Relaxed point defects in TiSiO4 (Cmcm)

Each is one defect in a periodic cell, named by the atoms that it adds and removes. Nearby atoms may have rearranged, and its site needn't be the most stable one. Unless it was free, the lattice is the bulk crystal's, which may come from another functional.

One interstitial Si atom (O64Si17Ti16, charge +4), loosely relaxed in r2SCAN:
97
Lattice="10.6475 0 0 5.3238 -7.9241 -6.2019 5.3238 7.9241 -6.2019" pbc="T T T"
Ti 21.273 0.003 -12.39
Si 13.3 -1.196 -10.856
Si 18.669 -1.206 -10.853
O 14.715 -0.293 -10.856
O 17.278 -0.283 -10.853
O 9.327 -0.198 -10.855
O 11.971 -0.207 -10.855
O 13.338 -2.102 -9.532
O 18.639 -2.117 -9.53
O 15.962 1.787 -9.533
O 10.672 1.861 -9.534
Ti 13.35 -3.935 -9.287
Ti 16.008 -0.058 -9.329
Ti 10.629 0.002 -9.323
Ti 18.57 3.944 -9.309
Ti 13.51 3.854 -9.205
O 10.647 -1.826 -9.054
O 13.327 2.064 -9.119
O 7.947 2.099 -9.047
O 15.999 -1.805 -8.75
Si 10.665 5.043 -7.941
O 11.999 -3.73 -7.751
O 11.983 0.201 -7.763
Si 13.3 1.177 -7.763
O 9.313 4.136 -7.815
O 12.048 4.147 -7.839
O 6.672 4.195 -7.759
O 14.665 4.177 -7.769
Si 16.01 5.196 -7.775
O 6.724 -3.78 -7.668
O 14.637 -3.785 -7.692
O 9.346 -3.75 -7.738
Si 10.688 -2.729 -7.733
O 6.642 0.217 -7.655
O 9.352 0.231 -7.739
O 14.65 0.211 -7.714
Si 8.007 1.2 -7.718
Si 15.992 -2.881 -7.566
O 10.674 6.122 -6.759
O 13.276 -5.825 -6.462
O 13.335 2.148 -6.49
O 15.972 6.098 -6.453
O 8.008 -5.86 -6.389
O 10.584 -1.821 -6.411
O 7.994 2.135 -6.412
Ti 8.185 -4.068 -6.309
Ti 15.902 0.154 -6.28
Ti 13.251 -3.98 -6.196
Ti 10.748 0.056 -6.244
Ti 8.024 3.987 -6.217
Ti 13.257 3.973 -6.175
Ti 10.688 7.865 -6.172
O 5.356 -2.091 -6.083
O 5.347 -6.064 -5.968
O 10.635 -6.136 -5.979
O 13.304 -2.12 -5.963
O 10.681 1.882 -5.975
O 8.009 5.822 -5.979
O 13.31 5.807 -5.975
O 5.346 1.874 -5.932
O 7.831 -2.171 -5.834
Si 5.238 -5.177 -4.65
Si 10.666 -5.222 -4.655
O 9.307 -4.224 -4.653
O 11.959 -4.201 -4.655
O 14.566 -4.199 -4.652
Si 6.267 -2.311 -4.652
Si 13.321 -1.186 -4.654
Si 8.212 -1.101 -4.655
O 6.615 -0.456 -4.654
O 4.044 -0.212 -4.655
O 12.006 -0.175 -4.652
O 9.408 -0.09 -4.655
Si 10.627 2.791 -4.655
Si 5.344 2.882 -4.653
O 6.683 3.803 -4.654
O 9.318 3.79 -4.653
O 11.984 3.78 -4.654
O 14.607 3.763 -4.653
O 6.52 -4.017 -4.65
O 7.829 -2.173 -3.476
O 5.345 1.876 -3.371
O 13.309 -2.121 -3.346
O 10.685 1.882 -3.334
O 5.354 -2.09 -3.222
Ti 10.747 0.056 -3.066
Ti 13.259 3.97 -3.139
Ti 5.257 0.156 -3.022
O 10.58 -1.821 -2.896
O 7.991 2.135 -2.896
O 2.683 2.148 -2.815
O 4.002 0.21 -1.595
O 6.645 0.216 -1.65
O 9.354 0.233 -1.569
Si 8.008 1.201 -1.59
O 1.333 0.203 -1.543
Si 2.653 1.177 -1.542

O in place of one Ti atom (O65Si16Ti15, charge -4), loosely relaxed in r2SCAN:
96
Lattice="10.6475 0 0 5.3238 -7.9241 -6.2019 5.3238 7.9241 -6.2019" pbc="T T T"
Si 13.27 -1.162 -10.853
Si 18.603 -1.144 -10.861
O 14.644 -0.212 -10.873
O 17.239 -0.187 -10.842
O 12.034 -0.159 -10.71
O 9.196 -0.133 -10.708
O 18.611 -2.169 -9.621
O 13.356 -2.127 -9.573
Ti 10.617 -0.018 -9.551
O 10.716 1.872 -9.643
O 15.975 1.876 -9.535
Ti 15.935 0.018 -9.444
Ti 13.223 -3.917 -9.162
Ti 7.912 4.016 -9.206
Ti 13.228 4.035 -9.198
O 10.607 -1.819 -9.068
O 13.343 2.171 -9.088
O 15.992 -1.78 -9.029
O 7.996 2.147 -9.023
O 11.917 -3.763 -7.877
O 14.646 4.246 -7.897
Si 15.993 5.212 -7.877
O 6.677 -3.721 -7.756
O 14.644 -3.687 -7.837
Si 10.631 -2.752 -7.773
Si 16.003 -2.758 -7.757
O 11.974 4.22 -7.788
O 9.294 -3.739 -7.708
O 6.664 0.239 -7.745
O 9.358 0.245 -7.742
O 12.018 0.291 -7.715
O 14.66 0.282 -7.742
Si 8.037 1.194 -7.743
Si 13.309 1.294 -7.741
O 6.642 4.213 -7.725
O 9.278 4.192 -7.653
Si 10.619 5.14 -7.678
O 15.81 6.17 -6.571
O 13.181 -5.84 -6.522
O 10.695 -1.842 -6.466
O 13.431 2.304 -6.5
O 7.873 -5.82 -6.42
O 15.985 -1.849 -6.436
O 7.97 2.134 -6.436
O 10.595 6.083 -6.387
Ti 15.983 0.03 -6.347
Ti 8.099 -3.974 -6.151
Ti 10.718 0.027 -6.243
O 15.559 -5.16 -6.082
Ti 8.021 3.955 -6.076
Ti 13.729 4.15 -6.096
Ti 13.854 -4.203 -6.026
O 7.99 -2.116 -5.988
O 10.705 1.898 -6.015
O 7.892 5.823 -5.951
O 13.158 5.922 -6.022
O 10.635 -6.09 -5.938
O 13.41 -2.332 -5.907
O 5.351 1.81 -5.865
O 15.466 5.028 -5.698
O 9.344 -0.176 -4.753
O 12.027 -0.23 -4.799
Si 10.72 -5.125 -4.653
O 9.391 -4.145 -4.713
Si 13.288 -1.268 -4.706
Si 8.046 -1.154 -4.699
O 14.656 -0.282 -4.69
O 6.645 -0.243 -4.667
Si 10.705 2.808 -4.705
O 9.362 3.784 -4.715
Si 5.364 -4.948 -4.565
O 12.11 -4.253 -4.607
O 6.759 -4.092 -4.605
O 6.705 3.685 -4.581
O 12.044 3.771 -4.632
Si 5.381 2.713 -4.533
O 3.97 3.536 -4.415
O 4.074 -3.961 -4.232
O 8.006 -2.072 -3.385
O 10.671 1.881 -3.404
O 13.256 -2.063 -3.307
Ti 5.303 -0.09 -3.257
O 5.37 1.76 -3.249
Ti 13.209 3.925 -3.073
O 10.679 -1.839 -2.997
Ti 10.618 0.074 -2.946
O 7.96 2.142 -2.914
O 5.279 -1.85 -2.79
O 2.667 2.113 -2.797
O 9.205 0.19 -1.794
O 11.99 0.165 -1.715
O 6.596 0.185 -1.579
Si 7.938 1.167 -1.644
O 3.967 0.215 -1.504
Si 2.591 1.151 -1.523
Ti 5.3 0.031 -0.136

O in place of one Ti atom (O65Si16Ti15, charge -1, atomic moments summing to 2.6 μB), loosely relaxed in r2SCAN:
96
Lattice="10.6475 0 0 5.3238 -7.9241 -6.2019 5.3238 7.9241 -6.2019" pbc="T T T"
Ti 15.97 0.01 -12.387
Si 13.329 -1.161 -10.791
Si 18.611 -1.159 -10.791
O 14.686 -0.209 -10.836
O 17.252 -0.208 -10.835
O 9.22 -0.166 -10.619
O 12.067 -0.174 -10.626
O 10.652 1.879 -9.581
O 13.377 -2.135 -9.51
O 18.565 -2.136 -9.513
O 15.973 1.862 -9.534
Ti 10.643 -0.015 -9.435
Ti 7.993 -3.957 -9.301
Ti 15.969 0.014 -9.276
O 10.645 -1.878 -9.068
O 15.969 -1.827 -9.036
O 7.984 2.133 -9.025
O 13.308 2.133 -9.025
Si 15.971 5.026 -7.909
O 6.67 -3.741 -7.758
O 14.627 -3.74 -7.758
O 9.308 -3.764 -7.728
O 11.989 -3.764 -7.73
Si 10.649 -2.768 -7.749
Si 15.972 -2.775 -7.743
O 6.639 0.231 -7.728
O 9.33 0.219 -7.707
O 11.965 0.22 -7.703
O 14.654 0.23 -7.728
Si 8.008 1.178 -7.727
Si 13.286 1.179 -7.726
O 6.674 4.16 -7.738
O 9.303 4.196 -7.737
O 11.992 4.197 -7.737
O 14.62 4.161 -7.735
Si 10.647 5.165 -7.736
O 7.867 -5.843 -6.456
O 13.431 -5.841 -6.45
O 10.65 -1.868 -6.433
O 15.973 -1.842 -6.436
O 7.977 2.147 -6.436
O 13.321 2.149 -6.436
O 10.649 6.083 -6.425
O 15.968 5.894 -6.333
O 15.996 7.143 -6.265
O 5.328 -5.848 -6.159
Ti 7.986 -3.968 -6.233
Ti 13.311 -3.965 -6.238
Ti 5.323 -0.004 -6.176
Ti 10.649 -0.002 -6.207
Ti 8.016 3.977 -6.186
Ti 13.276 3.978 -6.179
O 10.645 -6.061 -5.961
O 5.321 1.847 -5.952
O 10.645 1.867 -5.975
O 7.964 -2.149 -5.945
O 13.329 -2.148 -5.944
O 7.934 5.832 -5.909
O 13.359 5.836 -5.909
Si 5.326 -5.129 -4.666
O 9.293 -4.193 -4.658
O 12.003 -4.192 -4.66
O 9.327 -0.22 -4.704
O 11.968 -0.218 -4.704
Si 5.323 2.784 -4.651
Si 10.648 2.776 -4.667
O 6.661 3.763 -4.655
O 9.307 3.764 -4.667
O 11.988 3.764 -4.668
O 14.636 3.767 -4.652
Si 10.648 -5.143 -4.648
O 6.673 -4.171 -4.643
O 14.627 -4.17 -4.642
Si 8.006 -1.179 -4.65
Si 13.289 -1.178 -4.648
O 4.005 -0.22 -4.639
O 6.642 -0.22 -4.638
O 7.984 -2.134 -3.353
O 13.313 -2.134 -3.353
O 5.326 1.847 -3.349
O 10.648 1.887 -3.345
Ti 2.704 -3.973 -3.136
Ti 7.946 -3.972 -3.129
Ti 5.325 0.009 -3.079
Ti 7.982 3.965 -3.108
Ti 10.642 0.057 -2.997
O 10.644 -1.878 -2.878
O 2.714 2.15 -2.852
O 5.322 -1.838 -2.845
O 7.933 2.151 -2.847
O 9.225 0.137 -1.809
O 12.071 0.133 -1.821
Si 2.64 1.16 -1.579
Si 8.006 1.162 -1.571
O 4.032 0.241 -1.529
O 6.614 0.243 -1.526

O in place of one Ti atom (O65Si16Ti15, charge -3, atomic moments summing to 0.9 μB), loosely relaxed in r2SCAN:
96
Lattice="10.6475 0 0 5.3238 -7.9241 -6.2019 5.3238 7.9241 -6.2019" pbc="T T T"
Si 13.285 -1.161 -10.854
O 14.652 -0.205 -10.872
O 17.242 -0.193 -10.852
Si 18.611 -1.132 -10.822
O 12.035 -0.172 -10.711
O 9.192 -0.112 -10.685
O 18.597 -2.15 -9.578
O 13.349 -2.125 -9.57
O 10.727 1.87 -9.629
Ti 10.63 -0.012 -9.534
O 15.974 1.866 -9.531
Ti 15.941 0.011 -9.431
Ti 18.553 -3.972 -9.254
Ti 13.199 -3.915 -9.181
Ti 7.924 4.006 -9.223
Ti 13.269 4.026 -9.217
O 10.598 -1.82 -9.062
O 15.987 -1.798 -9.057
O 13.354 2.171 -9.06
O 7.997 2.146 -9.006
O 11.906 -3.769 -7.886
O 14.636 -3.702 -7.856
Si 16.006 5.183 -7.908
O 17.318 -3.734 -7.777
Si 10.63 -2.752 -7.77
Si 15.992 -2.768 -7.781
Si 13.294 1.228 -7.76
O 14.654 4.251 -7.778
O 9.287 -3.742 -7.718
O 6.651 0.232 -7.739
O 9.342 0.234 -7.718
O 14.649 0.247 -7.748
O 11.993 0.256 -7.734
Si 8.025 1.188 -7.727
O 6.642 4.206 -7.715
O 9.303 4.187 -7.65
O 12.014 4.216 -7.745
Si 10.644 5.138 -7.679
O 16 6.229 -6.58
O 13.19 -5.834 -6.533
O 10.681 -1.859 -6.452
O 15.981 -1.864 -6.457
O 13.376 2.225 -6.488
O 7.878 -5.813 -6.447
O 7.961 2.131 -6.42
O 10.645 6.09 -6.394
Ti 15.978 0.006 -6.326
Ti 10.69 0.006 -6.236
O 15.572 -5.161 -6.07
Ti 13.863 -4.201 -6.051
Ti 8.093 -3.977 -6.149
Ti 8.051 3.953 -6.093
Ti 13.541 4.025 -6.103
O 7.983 -2.129 -5.972
O 10.691 1.88 -6.008
O 7.925 5.821 -5.952
O 13.264 5.879 -5.962
O 10.632 -6.078 -5.942
O 13.404 -2.338 -5.911
O 5.315 1.812 -5.907
O 4.878 5.43 -5.609
O 12.017 -0.242 -4.798
O 9.38 -4.154 -4.683
Si 13.28 -1.281 -4.704
Si 8.032 -1.159 -4.688
O 14.65 -0.292 -4.69
O 6.633 -0.248 -4.665
O 9.332 -0.182 -4.74
Si 10.686 2.795 -4.705
O 9.353 3.78 -4.707
O 12.035 3.764 -4.665
Si 10.723 -5.131 -4.644
Si 5.372 -4.957 -4.555
O 12.105 -4.255 -4.595
O 6.77 -4.098 -4.578
Si 5.353 2.719 -4.582
O 6.647 3.731 -4.634
O 3.966 3.622 -4.519
O 4.08 -3.968 -4.238
O 8.011 -2.082 -3.368
O 10.671 1.891 -3.388
O 13.255 -2.071 -3.3
O 5.336 1.777 -3.296
Ti 5.285 -0.085 -3.237
O 10.652 -1.845 -2.989
Ti 10.616 0.084 -2.96
O 7.942 2.144 -2.936
O 5.302 -1.864 -2.798
O 2.693 2.131 -2.833
O 9.205 0.191 -1.791
O 12.006 0.178 -1.756
Si 7.936 1.175 -1.658
O 6.589 0.198 -1.59
Si 2.606 1.162 -1.556
O 3.98 0.218 -1.524
Ti 5.302 0.04 -0.125

O in place of one Ti atom (O65Si16Ti15, charge +1, atomic moments summing to 0.9 μB), loosely relaxed in r2SCAN:
96
Lattice="10.6475 0 0 5.3238 -7.9241 -6.2019 5.3238 7.9241 -6.2019" pbc="T T T"
Ti 15.945 0.012 -12.305
O 11.827 -0.526 -11.063
Si 13.395 -1.333 -10.906
O 14.542 -0.181 -10.864
Si 18.544 -1.146 -10.774
O 17.183 -0.202 -10.83
O 9.126 -0.117 -10.579
O 10.833 1.727 -9.763
O 13.283 -2.139 -9.554
O 15.945 1.876 -9.567
O 18.528 -2.106 -9.476
Ti 10.388 -0.015 -9.274
Ti 15.888 0.066 -9.174
O 10.617 -1.858 -9.078
O 15.914 -1.798 -9.075
O 8.012 2.107 -9.014
O 13.318 2.191 -9.016
O 11.989 -3.761 -7.77
O 14.648 -3.752 -7.794
Si 10.673 -2.758 -7.753
Si 15.949 -2.73 -7.773
O 9.378 4.123 -7.785
Si 16.037 5.08 -7.796
Si 10.662 5.179 -7.761
O 6.68 -3.657 -7.704
O 9.305 -3.719 -7.687
O 9.282 0.195 -7.716
O 11.926 0.249 -7.726
O 17.23 0.227 -7.746
O 14.6 0.252 -7.72
Si 7.943 1.151 -7.719
Si 13.244 1.221 -7.725
O 6.703 4.129 -7.734
O 12.031 4.245 -7.747
O 14.666 4.21 -7.665
O 15.946 -1.809 -6.452
O 13.41 -5.848 -6.43
Ti 13.328 -3.971 -6.378
O 10.666 -1.844 -6.443
O 7.971 2.054 -6.394
O 13.287 2.173 -6.422
Ti 8.068 3.886 -6.351
O 10.641 6.107 -6.445
O 7.443 -5.924 -6.327
Ti 7.996 -3.712 -6.268
O 5.94 -5.899 -6.235
Ti 13.281 4.008 -6.235
O 5.463 5.853 -6.16
Ti 5.268 -0.003 -6.072
Ti 10.738 -0.007 -6.122
O 10.542 -6.037 -5.989
O 5.279 1.855 -5.967
O 10.659 1.857 -5.963
O 8.053 5.731 -6.031
O 5.757 7.166 -6.033
O 13.349 -2.191 -5.925
O 7.964 -1.987 -5.948
O 13.361 5.857 -5.888
Si 5.527 -5.151 -4.751
O 4.108 -4.306 -4.761
Si 10.65 -5.121 -4.681
O 12.045 -4.23 -4.682
O 9.318 -4.123 -4.686
O 11.984 -0.256 -4.689
O 9.34 -0.177 -4.655
Si 5.311 2.785 -4.664
O 6.672 3.724 -4.684
O 9.314 3.727 -4.673
O 6.752 -4.064 -4.633
Si 13.298 -1.235 -4.624
Si 7.984 -1.073 -4.582
O 3.974 -0.221 -4.613
O 6.611 -0.163 -4.602
Si 10.665 2.755 -4.644
O 3.98 3.779 -4.626
O 11.993 3.763 -4.639
Ti 13.432 -4.05 -3.306
O 13.347 -2.205 -3.341
O 7.998 -2.075 -3.334
O 5.285 1.862 -3.348
O 10.656 1.866 -3.319
Ti 7.981 3.897 -3.249
Ti 13.312 3.996 -3.177
Ti 8.046 -3.92 -3.139
Ti 5.277 0.059 -2.978
O 5.305 -1.801 -2.851
Ti 10.552 0.037 -2.947
O 10.656 -1.874 -2.811
O 7.919 2.133 -2.831
O 2.671 2.224 -2.71
O 12.049 0.067 -1.838
O 9.203 0.134 -1.72
Si 2.545 1.122 -1.574
O 3.958 0.297 -1.454
O 6.569 0.258 -1.505
Si 7.971 1.156 -1.536

O in place of one Si atom (O65Si15Ti16, charge -2), loosely relaxed in r2SCAN:
96
Lattice="10.6475 0 0 5.3238 -7.9241 -6.2019 5.3238 7.9241 -6.2019" pbc="T T T"
Ti 10.685 0.027 -12.222
Si 18.614 -1.189 -10.855
O 17.279 -0.206 -10.854
Si 13.353 -1.245 -10.811
O 11.993 -0.354 -10.761
O 9.314 -0.254 -10.84
O 14.661 -0.227 -10.838
O 10.633 1.723 -9.91
O 13.381 -2.159 -9.503
O 18.605 -2.114 -9.547
O 15.968 1.849 -9.543
Ti 7.996 -3.95 -9.257
Ti 15.979 0.007 -9.312
Ti 10.646 -0.047 -9.186
O 10.64 -1.888 -9.126
O 13.291 2.153 -9.072
O 15.973 -1.83 -9.042
O 7.989 2.125 -9.047
O 11.986 -3.757 -7.815
O 14.643 -3.777 -7.757
O 6.671 -3.73 -7.751
O 9.309 -3.739 -7.794
Si 10.658 -2.798 -7.796
Si 15.965 -2.79 -7.751
O 14.652 0.233 -7.765
O 9.345 0.259 -7.783
O 11.965 0.253 -7.772
Si 13.315 1.219 -7.775
O 17.288 0.219 -7.748
Si 7.979 1.199 -7.748
O 6.652 4.194 -7.675
O 9.311 4.165 -7.739
O 11.99 4.189 -7.744
O 14.638 4.212 -7.699
Si 10.644 5.138 -7.739
Si 15.975 5.178 -7.721
O 13.189 -5.805 -6.477
O 10.66 -1.804 -6.524
O 15.96 -1.84 -6.453
O 13.319 2.122 -6.45
O 7.973 -5.758 -6.441
O 7.985 2.092 -6.42
O 10.638 6.086 -6.441
O 15.976 6.149 -6.439
Ti 15.963 0 -6.212
Ti 7.958 3.958 -6.249
Ti 13.34 3.975 -6.229
O 15.593 -6.026 -6.077
Ti 13.421 -3.985 -6.113
Ti 7.918 -3.905 -6.093
Ti 10.676 -0.013 -6.067
O 13.265 -2.093 -5.985
O 8.044 -2.014 -5.994
O 10.658 1.852 -5.977
O 13.283 5.814 -5.961
O 10.608 -6.09 -5.93
O 5.314 1.838 -5.944
O 8.021 5.784 -5.935
O 5.9 -6.112 -5.032
Si 13.294 -1.204 -4.652
O 3.999 -0.224 -4.659
Si 10.655 2.79 -4.667
O 12 3.748 -4.655
Si 10.646 -5.125 -4.64
O 11.982 -4.171 -4.647
O 9.337 -4.133 -4.644
O 14.489 -4.039 -4.649
O 6.838 -3.907 -4.642
Si 7.997 -1.154 -4.64
O 6.625 -0.208 -4.647
O 9.344 -0.175 -4.633
O 11.967 -0.204 -4.647
Si 5.318 2.787 -4.644
O 6.663 3.744 -4.645
O 9.3 3.728 -4.648
O 14.627 3.757 -4.648
O 10.66 1.841 -3.362
O 13.284 -2.075 -3.308
O 8.039 -2.019 -3.293
O 5.307 1.838 -3.346
Ti 2.766 -3.966 -3.208
Ti 7.901 -3.913 -3.184
Ti 5.294 -0.011 -3.121
Ti 7.968 3.927 -3.075
Ti 10.602 0.04 -2.946
O 2.651 2.115 -2.862
O 7.972 2.071 -2.888
O 5.306 -1.84 -2.839
O 10.673 -1.819 -2.836
O 6.6 0.197 -1.559
Si 7.933 1.177 -1.559
O 3.983 0.228 -1.539
O 9.288 0.223 -1.545
O 1.298 0.275 -1.482
Si 2.655 1.225 -1.53
Ti 5.301 0.009 -0.013

O in place of one Si atom (O65Si15Ti16, charge -1, atomic moments summing to 0.9 μB), loosely relaxed in r2SCAN:
96
Lattice="10.6475 0 0 5.3238 -7.9241 -6.2019 5.3238 7.9241 -6.2019" pbc="T T T"
Si 13.318 -1.213 -10.856
Si 18.571 -1.217 -10.853
O 11.925 -0.295 -10.857
O 19.961 -0.304 -10.853
O 14.623 -0.2 -10.858
O 17.27 -0.206 -10.854
O 10.555 1.789 -9.757
O 15.958 1.859 -9.552
O 13.315 -2.132 -9.547
O 18.6 -2.126 -9.539
Ti 7.989 -3.972 -9.265
Ti 13.302 -3.98 -9.275
Ti 15.946 0.018 -9.333
Ti 10.603 -0.144 -9.209
O 10.641 -1.932 -9.113
O 15.955 -1.821 -9.062
O 7.995 2.122 -9.077
O 13.242 2.169 -9.105
O 9.306 -3.759 -7.785
O 11.998 -3.774 -7.798
O 6.668 -3.719 -7.757
O 14.641 -3.749 -7.765
Si 10.66 -2.843 -7.763
Si 15.968 -2.766 -7.762
O 9.326 0.233 -7.821
O 11.944 0.234 -7.823
O 14.632 0.248 -7.788
O 17.269 0.232 -7.766
Si 7.964 1.2 -7.778
Si 13.286 1.223 -7.816
Si 15.98 5.07 -7.785
O 6.672 4.142 -7.722
O 9.317 4.174 -7.738
O 11.991 4.205 -7.747
O 14.624 4.16 -7.737
Si 10.644 5.158 -7.731
O 10.665 -1.815 -6.523
O 15.963 -1.818 -6.463
O 13.285 2.107 -6.474
O 7.931 -5.754 -6.406
O 13.318 -5.8 -6.43
O 7.999 2.09 -6.446
O 15.961 5.98 -6.432
O 10.634 6.099 -6.429
Ti 15.955 0.017 -6.235
Ti 7.974 3.947 -6.243
Ti 13.316 3.951 -6.233
Ti 13.42 -3.954 -6.106
Ti 7.922 -3.879 -6.106
Ti 10.67 -0.017 -6.101
Ti 5.279 7.727 -6.128
O 13.271 -2.065 -5.992
O 8.061 -1.989 -6.013
O 10.651 1.837 -5.98
O 5.308 1.85 -5.953
O 7.979 5.794 -5.965
O 13.281 5.799 -5.967
O 10.634 -6.069 -5.944
O 5.229 -6.117 -5.807
O 5.921 -5.871 -4.678
O 11.987 -4.16 -4.653
O 9.337 -4.125 -4.652
O 14.503 -4.019 -4.657
O 6.845 -3.811 -4.653
Si 8.001 -1.146 -4.65
O 4.004 -0.208 -4.655
O 6.635 -0.192 -4.655
Si 10.646 2.781 -4.671
O 6.67 3.737 -4.652
O 9.3 3.731 -4.657
O 11.996 3.731 -4.662
O 14.617 3.743 -4.65
Si 10.651 -5.114 -4.648
Si 13.312 -1.2 -4.647
O 9.358 -0.175 -4.644
O 11.966 -0.205 -4.641
Si 5.319 2.787 -4.645
O 10.657 1.835 -3.36
O 13.285 -2.068 -3.305
O 8.054 -1.988 -3.288
O 5.314 1.854 -3.337
Ti 2.775 -3.958 -3.208
Ti 7.914 -3.878 -3.189
Ti 5.32 0.003 -3.141
Ti 10.667 0.024 -3.016
O 8.008 2.088 -2.856
O 5.314 -1.815 -2.828
O 10.664 -1.828 -2.817
O 2.625 2.107 -2.831
O 1.296 0.227 -1.48
O 3.986 0.248 -1.523
O 6.633 0.227 -1.541
O 9.347 0.234 -1.482
Si 2.639 1.221 -1.49
Si 7.978 1.195 -1.523
Ti 5.302 0.03 -0.038

Ti in place of one O atom (O63Si16Ti17, charge +2), loosely relaxed in r2SCAN:
96
Lattice="10.6475 0 0 5.3238 -7.9241 -6.2019 5.3238 7.9241 -6.2019" pbc="T T T"
Ti 15.976 -0.027 -12.33
Ti 10.647 -0.221 -12.226
O 19.958 -0.25 -10.857
O 11.987 -0.248 -10.858
Si 13.349 -1.205 -10.822
Si 18.595 -1.206 -10.818
O 14.657 -0.192 -10.836
O 17.289 -0.191 -10.833
O 10.645 1.777 -9.806
O 15.972 1.88 -9.583
O 13.332 -2.122 -9.5
O 18.614 -2.121 -9.496
Ti 10.648 0.036 -9.216
Ti 15.969 0.064 -9.248
O 10.647 -1.844 -9.064
O 15.97 -1.806 -9.103
O 7.997 2.121 -9.065
O 13.292 2.121 -9.061
O 14.726 -3.849 -7.791
O 17.219 -3.846 -7.795
Si 15.97 -2.724 -7.805
O 9.337 0.245 -7.758
O 11.958 0.244 -7.755
O 6.68 4.141 -7.761
O 14.615 4.141 -7.76
O 9.313 4.174 -7.759
O 11.983 4.175 -7.757
Si 15.972 5.053 -7.781
O 9.299 -3.75 -7.724
O 11.998 -3.751 -7.725
Si 10.648 -2.764 -7.749
O 14.658 0.236 -7.743
O 17.285 0.236 -7.742
Si 7.982 1.205 -7.747
Si 13.313 1.205 -7.743
Si 10.648 5.156 -7.745
Ti 15.987 -5.707 -7.385
O 7.603 -5.776 -6.497
O 13.679 -5.776 -6.489
O 15.973 -1.829 -6.482
O 15.968 5.977 -6.456
O 10.648 -1.837 -6.435
O 7.997 2.117 -6.43
O 13.302 2.118 -6.426
O 10.649 6.08 -6.431
Ti 8.035 -3.886 -6.195
Ti 13.255 -3.891 -6.187
Ti 5.326 0.015 -6.175
Ti 10.646 0.007 -6.18
Ti 7.977 3.963 -6.233
Ti 13.317 3.965 -6.243
O 10.642 -6.065 -6.017
O 7.94 -2.082 -5.977
O 13.351 -2.083 -5.979
O 5.323 1.851 -5.955
O 10.646 1.837 -5.885
O 8 5.797 -5.935
O 13.291 5.795 -5.931
Si 5.32 -5.092 -4.853
Si 10.646 -5.14 -4.709
O 9.287 -4.185 -4.719
O 12.001 -4.182 -4.722
O 9.313 -0.211 -4.655
O 11.981 -0.211 -4.656
O 6.665 3.754 -4.656
O 14.632 3.755 -4.655
O 6.676 -4.103 -4.615
O 14.611 -4.1 -4.619
Si 7.962 -1.173 -4.634
Si 13.333 -1.174 -4.638
O 4.021 -0.201 -4.625
O 6.628 -0.199 -4.624
Si 5.324 2.776 -4.646
Si 10.648 2.818 -4.623
O 9.291 3.759 -4.648
O 12.005 3.76 -4.648
O 8.014 -2.111 -3.34
O 13.284 -2.112 -3.343
O 5.325 1.857 -3.327
Ti 10.648 -0.101 -3.171
O 10.648 1.948 -3.248
Ti 7.951 3.948 -3.157
Ti 13.347 3.948 -3.163
Ti 2.747 -3.972 -3.12
Ti 7.901 -3.974 -3.132
Ti 5.324 0.016 -3.081
O 10.647 -1.869 -2.846
O 5.323 -1.816 -2.834
O 2.694 2.114 -2.842
O 7.95 2.114 -2.842
O 11.867 0.343 -1.554
O 9.434 0.351 -1.551
O 3.987 0.216 -1.485
O 6.664 0.217 -1.483
Si 2.674 1.172 -1.543
Si 7.977 1.176 -1.539

Ti in place of one O atom (O63Si16Ti17, charge +4), loosely relaxed in r2SCAN:
96
Lattice="10.6475 0 0 5.3238 -7.9241 -6.2019 5.3238 7.9241 -6.2019" pbc="T T T"
Ti 15.964 -0.039 -12.297
O 11.982 -0.255 -10.894
O 19.982 -0.292 -10.912
Si 13.36 -1.186 -10.844
Si 18.601 -1.244 -10.824
O 14.666 -0.188 -10.833
O 17.302 -0.217 -10.833
O 10.615 1.758 -9.918
O 15.981 1.868 -9.56
O 18.615 -2.156 -9.499
O 13.324 -2.088 -9.501
Ti 10.637 0.035 -9.289
Ti 15.992 0.06 -9.218
O 10.638 -1.824 -9.095
O 15.992 -1.816 -9.074
O 8.015 2.135 -9.067
O 13.275 2.1 -9.07
O 9.263 -3.736 -7.767
O 11.955 -3.734 -7.763
Si 10.59 -2.745 -7.781
O 11.941 0.246 -7.77
O 9.355 0.26 -7.774
O 6.704 4.132 -7.765
O 14.617 4.107 -7.784
O 9.333 4.174 -7.766
O 11.982 4.15 -7.774
Si 15.974 5.002 -7.779
Si 10.673 5.165 -7.761
Ti 15.453 -5.465 -7.669
O 17.084 -3.947 -7.71
O 14.64 -3.713 -7.735
Si 15.992 -2.676 -7.744
O 6.657 0.237 -7.731
O 14.668 0.224 -7.743
Si 7.985 1.219 -7.746
Si 13.327 1.19 -7.746
O 10.64 -1.829 -6.454
O 7.958 -5.81 -6.381
O 13.611 -5.717 -6.446
O 15.985 -1.805 -6.419
O 8.019 2.122 -6.421
O 13.292 2.092 -6.421
O 15.965 5.917 -6.426
O 10.665 6.078 -6.441
Ti 10.645 0.019 -6.271
Ti 13.295 3.947 -6.299
Ti 8.02 3.969 -6.285
Ti 8.055 -3.949 -6.209
Ti 13.106 -3.814 -6.156
Ti 5.369 0.035 -6.139
Ti 5.363 7.624 -6.097
O 10.738 -6.07 -5.999
O 7.98 -2.108 -5.969
O 13.312 -2.035 -5.969
O 5.337 1.873 -5.97
O 10.627 1.809 -5.854
O 8.009 5.789 -5.933
O 13.302 5.759 -5.941
Si 5.292 -5.089 -4.931
Si 10.635 -5.158 -4.684
O 9.295 -4.18 -4.687
O 6.664 -4.146 -4.709
O 11.967 -4.139 -4.672
O 14.596 -4.086 -4.703
O 11.999 3.747 -4.661
O 6.661 3.764 -4.65
Si 7.964 -1.206 -4.631
Si 13.353 -1.15 -4.61
O 4.022 -0.164 -4.609
O 6.651 -0.197 -4.629
O 9.34 -0.233 -4.59
O 11.974 -0.208 -4.612
Si 5.33 2.758 -4.64
Si 10.643 2.829 -4.628
O 14.635 3.727 -4.647
O 9.281 3.754 -4.604
O 8.002 -2.144 -3.332
O 13.304 -2.108 -3.331
O 5.417 1.861 -3.312
Ti 7.899 -4.006 -3.179
Ti 10.68 -0.133 -3.222
O 10.71 1.936 -3.234
Ti 13.365 3.896 -3.224
Ti 7.856 4.029 -3.21
Ti 2.782 -3.97 -3.145
Ti 5.286 0.01 -3.049
O 5.34 -1.828 -2.863
O 10.655 -1.852 -2.794
O 2.683 2.101 -2.802
O 8.223 2.189 -2.675
O 3.995 0.189 -1.515
O 6.653 0.196 -1.498
Si 2.679 1.177 -1.481
Si 7.916 1.163 -1.452
O 9.439 0.41 -1.432
O 11.866 0.35 -1.441
